Relaxed structures from a DFT study of gaseous ZnCl2(OH2); name: aquadichlorozinc

They can include metastable forms and fragments. An ion may have rearranged or come apart. Learned potentials proposed many of the starting structures.

The neutral form of ZnCl2(OH2) (2 Cl, 2 H, 1 O and 1 Zn atoms, singlet), relaxed in ωB97X-D3(BJ):
6
pbc="F F F"
Zn 1.068 0.037 0.233
Cl 1.264 -1.718 1.415
Cl 1.665 1.709 -0.936
O -1.052 0.107 -0.022
H -1.399 0.575 -0.79
H -1.546 -0.711 0.101

The cation of ZnCl2(OH2) (2 Cl, 2 H, 1 O and 1 Zn atoms, charge +1, doublet), relaxed in ωB97X-D3(BJ):
6
pbc="F F F"
Zn 0.579 0.093 0.012
Cl 2.439 -0.756 0.79
Cl 2.079 1.513 -0.713
O -1.33 -0.223 -0.023
H -1.984 0.347 -0.453
H -1.783 -0.974 0.386

The anion of ZnCl2(OH2) (2 Cl, 2 H, 1 O and 1 Zn atoms, charge -1, doublet), relaxed in ωB97X-D3(BJ):
6
pbc="F F F"
Zn 2.106 0.447 0.49
Cl 0.765 -0.818 1.842
Cl 1.103 1.185 -1.429
O -1.714 -0.35 -0.388
H -1.065 0.156 -0.898
H -1.195 -0.621 0.383

The neutral form of ZnCl(OH2) (1 Cl, 2 H, 1 O and 1 Zn atoms, doublet), relaxed in ωB97X-D3(BJ):
5
pbc="F F F"
Zn -0.038 -1.111 -1.165
Cl 0.879 -1.869 0.698
O -0.534 0.779 -0.029
H -0.059 0.538 0.781
H -0.248 1.662 -0.285

The cation of ZnCl(OH2) (1 Cl, 2 H, 1 O and 1 Zn atoms, charge +1, singlet), relaxed in ωB97X-D3(BJ):
5
pbc="F F F"
Zn 0.688 -0.558 -0.38
Cl 2.143 -1.741 -1.185
O -0.677 0.55 0.374
H -0.55 1.184 1.096
H -1.605 0.564 0.096

The anion of ZnCl(OH2) (1 Cl, 2 H, 1 O and 1 Zn atoms, charge -1, singlet), relaxed in ωB97X-D3(BJ):
5
pbc="F F F"
Zn 2.186 0.042 -0.1
Cl 0.61 -1.757 0.717
O -1.321 0.682 -0.241
H -0.943 -0.153 0.092
H -0.532 1.186 -0.468
